Relaxed structures: P63mc CdSe(0001)A on P63/mmc WSe2(0001)

4 cells of CdSe(0001)A on 7 of WSe2(0001), with [2-1-10] along [5-4-10]; the film is strained by +0.8% and +0.8% in the plane and −0.7% along its normal. The learned potential PET-MAD placed the film on the substrate, for up to three pairs of terminations. DFT then relaxed up to 6 Å on each side of the interface, with the rest of the substrate held and the rest of the film rigid, and the same atoms of each slab alone.

The interface (28 Cd, 84 Se and 28 W atoms), relaxed in r2SCAN+rVV10:
140
Lattice="-1.6497 8.5719 0 -6.5986 -5.7146 0 0 0 64" pbc="T T F"
Se -6.592 -1.912 7.725
Se -3.293 -1.912 7.725
Se -4.942 0.946 7.725
Se -1.643 0.946 7.725
Se -6.592 3.803 7.725
Se -3.293 3.803 7.725
Se -1.643 6.66 7.725
W -6.595 -3.817 9.388
W -4.945 -0.959 9.388
W -1.646 -0.959 9.388
W -6.595 1.898 9.388
W -3.296 1.898 9.388
W -4.945 4.755 9.388
W -1.646 4.755 9.388
Se -6.595 -1.912 11.049
Se -3.296 -1.912 11.049
Se -4.945 0.945 11.049
Se -1.646 0.945 11.049
Se -6.595 3.803 11.049
Se -3.296 3.803 11.049
Se -1.646 6.66 11.049
Se -6.599 -3.81 14.364
Se -4.949 -0.952 14.364
Se -1.65 -0.952 14.364
Se -6.599 1.905 14.364
Se -3.299 1.905 14.364
Se -4.949 4.762 14.364
Se -1.65 4.762 14.364
W -6.599 -1.905 16.031
W -3.299 -1.905 16.031
W -4.949 0.952 16.031
W -1.65 0.952 16.031
W -6.599 3.81 16.031
W -3.299 3.81 16.031
W -1.65 6.667 16.031
Se -6.599 -3.81 17.697
Se -4.949 -0.952 17.697
Se -1.65 -0.952 17.697
Se -6.599 1.905 17.697
Se -3.299 1.905 17.697
Se -4.949 4.762 17.697
Se -1.65 4.762 17.697
Se -6.599 -1.905 20.906
Se -3.299 -1.905 20.906
Se -4.949 0.952 20.906
Se -1.65 0.952 20.906
Se -6.599 3.81 20.906
Se -3.299 3.81 20.906
Se -1.65 6.667 20.906
W -6.599 -3.81 22.572
W -4.949 -0.952 22.572
W -1.65 -0.952 22.572
W -6.599 1.905 22.572
W -3.299 1.905 22.572
W -4.949 4.762 22.572
W -1.65 4.762 22.572
Se -6.599 -1.905 24.239
Se -3.299 -1.905 24.239
Se -4.949 0.952 24.239
Se -1.65 0.952 24.239
Se -6.599 3.81 24.239
Se -3.299 3.81 24.239
Se -1.65 6.667 24.239
Se -6.618 -3.836 27.526
Se -4.967 -0.989 27.524
Se -1.668 -0.987 27.519
Se -6.623 1.873 27.517
Se -3.318 1.874 27.507
Se -4.975 4.73 27.521
Se -1.666 4.735 27.518
W -6.623 -1.932 29.193
W -3.313 -1.938 29.19
W -4.968 0.922 29.176
W -1.672 0.918 29.18
W -6.622 3.77 29.189
W -3.318 3.778 29.176
W -1.67 6.634 29.191
Se -3.321 1.877 30.831
Se -4.971 4.718 30.849
Se -6.627 -3.838 30.853
Se -4.958 -0.979 30.851
Se -1.666 -0.978 30.86
Se -6.612 1.863 30.854
Se -1.68 4.731 30.859
Cd -0.639 2.118 34.14
Cd -4.193 -0.93 34.153
Cd -5.052 3.663 34.18
Se -6.76 -1.069 34.261
Se -3.293 1.611 34.328
Se -7.487 2.815 34.256
Se -3.894 5.964 34.252
Cd -6.636 -1.231 36.898
Cd -7.434 2.985 36.895
Cd -4.077 5.905 36.895
Cd -3.298 1.593 37.001
Se -4.137 -0.804 37.777
Se -0.801 2.076 37.779
Se -4.957 3.528 37.772
Se -1.647 6.365 37.828
Cd -4.119 -0.775 40.437
Cd -0.82 2.083 40.437
Cd -4.944 3.511 40.437
Cd -1.645 6.369 40.437
Se -6.594 -1.25 41.277
Se -3.295 1.607 41.277
Se -7.419 3.035 41.277
Se -4.119 5.893 41.277
Cd -6.592 -1.251 43.938
Cd -3.293 1.606 43.938
Cd -7.417 3.035 43.938
Cd -4.118 5.892 43.938
Se -4.118 -0.775 44.775
Se -0.819 2.082 44.775
Se -4.943 3.511 44.775
Se -1.643 6.368 44.775
Cd -4.119 -0.775 47.435
Cd -0.82 2.083 47.435
Cd -4.944 3.511 47.435
Cd -1.645 6.369 47.435
Se -6.594 -1.25 48.275
Se -3.295 1.607 48.275
Se -7.419 3.035 48.275
Se -4.119 5.893 48.275
Cd -6.592 -1.251 50.936
Cd -3.293 1.606 50.936
Cd -7.417 3.035 50.936
Cd -4.118 5.892 50.936
Se -0.814 2.075 51.703
Se -4.953 3.509 51.707
Se -1.641 6.378 51.702
Se -4.118 -0.775 51.919
Cd -0.682 1.924 54.327
Cd -5.149 3.46 54.333
Cd -1.582 6.575 54.324
Cd -4.108 -0.764 54.636
Se -6.694 -1.266 55.261
Se -3.256 1.713 55.299
Se -4.051 5.806 55.276
Se -7.421 3.033 55.506
Cd -2.457 4.004 56.281

The strained slab of P63mc CdSe(0001)A alone (28 Cd and 28 Se atoms), relaxed in r2SCAN+rVV10:
56
Lattice="-1.6497 8.5719 0 -6.5986 -5.7146 0 0 0 35.84" pbc="T T F"
Se -6.744 -1.085 6.908
Cd -4.182 -0.943 6.934
Se -3.297 1.605 6.944
Cd -0.64 2.107 6.929
Se -7.502 2.798 6.904
Cd -5.072 3.642 6.929
Se -3.906 5.933 6.905
Cd -6.634 -1.229 9.545
Cd -7.442 2.962 9.54
Cd -4.073 5.885 9.543
Cd -3.299 1.592 9.625
Se -4.13 -0.807 10.43
Se -0.803 2.07 10.43
Se -4.964 3.512 10.43
Se -1.65 6.351 10.49
Cd -4.121 -0.788 13.092
Cd -0.821 2.069 13.092
Cd -4.946 3.498 13.092
Cd -1.646 6.355 13.092
Se -6.595 -1.264 13.932
Se -3.296 1.593 13.932
Se -7.42 3.022 13.932
Se -4.121 5.879 13.932
Cd -6.594 -1.265 16.592
Cd -3.294 1.592 16.592
Cd -7.418 3.021 16.592
Cd -4.119 5.878 16.592
Se -4.119 -0.788 17.43
Se -0.82 2.069 17.43
Se -4.944 3.498 17.43
Se -1.645 6.355 17.43
Cd -4.121 -0.788 20.09
Cd -0.821 2.069 20.09
Cd -4.946 3.498 20.09
Cd -1.646 6.355 20.09
Se -6.595 -1.264 20.93
Se -3.296 1.593 20.93
Se -7.42 3.022 20.93
Se -4.121 5.879 20.93
Cd -6.594 -1.265 23.591
Cd -3.294 1.592 23.591
Cd -7.418 3.021 23.591
Cd -4.119 5.878 23.591
Se -0.815 2.061 24.358
Se -4.954 3.495 24.361
Se -1.643 6.365 24.357
Se -4.119 -0.788 24.574
Cd -0.683 1.911 26.982
Cd -5.151 3.447 26.988
Cd -1.583 6.562 26.979
Cd -4.109 -0.778 27.291
Se -6.696 -1.28 27.916
Se -4.052 5.793 27.93
Se -3.258 1.699 27.954
Se -7.423 3.019 28.161
Cd -2.458 3.99 28.936

The interface (28 Cd, 84 Se and 28 W atoms), relaxed in r2SCAN+rVV10:
140
Lattice="-1.6497 8.5719 0 -6.5986 -5.7146 0 0 0 64" pbc="T T F"
Se -6.592 -1.912 7.293
Se -3.293 -1.912 7.293
Se -4.942 0.946 7.293
Se -1.643 0.946 7.293
Se -6.592 3.803 7.293
Se -3.293 3.803 7.293
Se -1.643 6.66 7.293
W -6.595 -3.817 8.956
W -4.945 -0.959 8.956
W -1.646 -0.959 8.956
W -6.595 1.898 8.956
W -3.296 1.898 8.956
W -4.945 4.755 8.956
W -1.646 4.755 8.956
Se -6.595 -1.912 10.617
Se -3.296 -1.912 10.617
Se -4.945 0.945 10.617
Se -1.646 0.945 10.617
Se -6.595 3.803 10.617
Se -3.296 3.803 10.617
Se -1.646 6.66 10.617
Se -6.599 -3.81 13.932
Se -4.949 -0.952 13.932
Se -1.65 -0.952 13.932
Se -6.599 1.905 13.932
Se -3.299 1.905 13.932
Se -4.949 4.762 13.932
Se -1.65 4.762 13.932
W -6.599 -1.905 15.599
W -3.299 -1.905 15.599
W -4.949 0.952 15.599
W -1.65 0.952 15.599
W -6.599 3.81 15.599
W -3.299 3.81 15.599
W -1.65 6.667 15.599
Se -6.599 -3.81 17.265
Se -4.949 -0.952 17.265
Se -1.65 -0.952 17.265
Se -6.599 1.905 17.265
Se -3.299 1.905 17.265
Se -4.949 4.762 17.265
Se -1.65 4.762 17.265
Se -6.599 -1.905 20.474
Se -3.299 -1.905 20.474
Se -4.949 0.952 20.474
Se -1.65 0.952 20.474
Se -6.599 3.81 20.474
Se -3.299 3.81 20.474
Se -1.65 6.667 20.474
W -6.599 -3.81 22.14
W -4.949 -0.952 22.14
W -1.65 -0.952 22.14
W -6.599 1.905 22.14
W -3.299 1.905 22.14
W -4.949 4.762 22.14
W -1.65 4.762 22.14
Se -6.599 -1.905 23.807
Se -3.299 -1.905 23.807
Se -4.949 0.952 23.807
Se -1.65 0.952 23.807
Se -6.599 3.81 23.807
Se -3.299 3.81 23.807
Se -1.65 6.667 23.807
Se -4.951 -2.873 27.05
Se -6.6 -0.006 27.034
Se -3.3 -0.005 27.048
Se -1.652 2.85 27.047
Se -3.311 5.715 27.05
Se -1.653 8.567 27.047
Se -4.942 2.856 27.05
W -6.602 -3.817 28.716
W -4.958 -0.964 28.7
W -1.651 -0.957 28.717
W -6.592 1.894 28.7
W -3.3 1.897 28.717
W -4.951 4.755 28.721
W -1.652 4.765 28.699
Se -4.955 -2.86 30.383
Se -6.6 -0.006 30.372
Se -3.318 -0.017 30.366
Se -8.231 2.842 30.365
Se -4.951 2.846 30.384
Se -1.652 2.874 30.364
Se -3.296 5.711 30.383
Se -1.642 0.964 33.081
Cd -3.904 0.55 34.531
Cd -0.874 3.13 34.531
Cd -1.797 7.791 34.532
Se -6.592 0.009 35.118
Cd -4.934 4.787 35.575
Se -5.758 -4.288 35.71
Se -2.477 -1.397 35.725
Se -3.28 2.881 35.713
Cd -6.59 0.004 37.94
Cd -5.79 -4.285 38.329
Cd -2.457 -1.4 38.342
Cd -3.273 2.843 38.331
Se -4.114 0.484 39.088
Se -0.815 3.341 39.088
Se -4.939 4.77 39.088
Se -1.639 7.627 39.088
Cd -4.116 0.484 41.748
Cd -0.816 3.341 41.748
Cd -4.94 4.77 41.748
Cd -1.641 7.627 41.748
Se -5.765 -4.277 42.587
Se -2.466 -1.42 42.587
Se -6.59 0.008 42.587
Se -3.291 2.866 42.587
Cd -5.764 -4.278 45.248
Cd -2.464 -1.421 45.248
Cd -6.588 0.008 45.248
Cd -3.289 2.865 45.248
Se -4.114 0.484 46.086
Se -0.815 3.341 46.086
Se -4.939 4.77 46.086
Se -1.639 7.627 46.086
Cd -4.116 0.484 48.746
Cd -0.816 3.341 48.746
Cd -4.94 4.77 48.746
Cd -1.641 7.627 48.746
Se -5.765 -4.277 49.586
Se -2.466 -1.42 49.586
Se -6.59 0.008 49.586
Se -3.291 2.866 49.586
Cd -5.759 -4.276 52.239
Cd -2.466 -1.422 52.239
Cd -6.59 0.009 52.246
Cd -3.294 2.871 52.24
Se -4.94 4.773 53.029
Se -4.117 0.486 53.099
Se -0.817 3.342 53.1
Se -1.641 7.629 53.099
Cd -3.606 0.584 55.693
Cd -0.986 2.854 55.695
Cd -4.938 4.773 55.692
Cd -1.982 8.02 55.694
Se -5.702 -4.265 56.748
Se -3.332 2.914 56.748
Se -2.487 -1.477 56.752

The strained slab of P63mc CdSe(0001)A alone (28 Cd and 28 Se atoms), relaxed in r2SCAN+rVV10:
56
Lattice="-1.6497 8.5719 0 -6.5986 -5.7146 0 0 0 38.4" pbc="T T F"
Se -1.637 0.962 7.293
Cd -3.847 0.54 8.852
Cd -0.901 3.085 8.851
Cd -1.813 7.836 8.852
Se -6.589 0.005 9.449
Cd -4.933 4.784 9.965
Se -5.764 -4.277 10.061
Se -2.457 -1.401 10.072
Se -3.285 2.865 10.06
Cd -6.587 0.004 12.248
Cd -5.793 -4.286 12.683
Cd -2.452 -1.393 12.693
Cd -3.266 2.839 12.682
Se -4.111 0.484 13.427
Se -0.812 3.341 13.427
Se -4.936 4.77 13.427
Se -1.637 7.627 13.427
Cd -4.113 0.484 16.087
Cd -0.813 3.341 16.087
Cd -4.937 4.77 16.087
Cd -1.638 7.627 16.087
Se -5.762 -4.277 16.927
Se -2.463 -1.42 16.927
Se -6.587 0.009 16.927
Se -3.288 2.866 16.927
Cd -5.761 -4.278 19.587
Cd -2.461 -1.421 19.587
Cd -6.585 0.008 19.587
Cd -3.286 2.865 19.587
Se -4.111 0.484 20.425
Se -0.812 3.341 20.425
Se -4.936 4.77 20.425
Se -1.637 7.627 20.425
Cd -4.113 0.484 23.085
Cd -0.813 3.341 23.085
Cd -4.937 4.77 23.085
Cd -1.638 7.627 23.085
Se -5.762 -4.277 23.925
Se -2.463 -1.42 23.925
Se -6.587 0.009 23.925
Se -3.288 2.866 23.925
Cd -5.756 -4.276 26.578
Cd -2.463 -1.422 26.578
Cd -6.588 0.009 26.585
Cd -3.291 2.871 26.579
Se -4.114 0.486 27.438
Se -0.814 3.342 27.439
Se -4.937 4.773 27.368
Se -1.639 7.629 27.438
Cd -3.603 0.584 30.032
Cd -0.983 2.854 30.035
Cd -4.935 4.773 30.032
Cd -1.979 8.02 30.033
Se -5.699 -4.265 31.087
Se -2.484 -1.477 31.091
Se -3.329 2.914 31.087
